Relaxed crystal structures

Cu3In2GaSe6 (C2), relaxed in r2SCAN+rVV10:
{"group": "C2", "cell": {"a": 8.068, "b": 11.437, "c": 12.765, "beta": 108.41}, "sites": [["Cu", "2a", 0, 0, 0], ["Cu", "2b", 0, 0.2505, 0.5], ["Cu", "4c", 0.1663, 0.5019, 0.3286], ["Cu", "4c", 0.1714, 0.7517, 0.8415], ["In", "2a", 0, 0.5008, 0], ["In", "2b", 0, 0.7515, 0.5], ["In", "4c", 0.1659, 1.0013, 0.3294], ["Ga", "4c", 0.1656, 0.2507, 0.8316], ["Se", "4c", 0.074, 0.6288, 0.6806], ["Se", "4c", 0.0763, 0.8685, 0.1548], ["Se", "4c", 0.0899, 0.3688, 0.1754], ["Se", "4c", 0.0967, 0.1319, 0.6648], ["Se", "4c", 0.23, 0.3799, 0.4894], ["Se", "4c", 0.2323, 0.13, -0.0033]]}
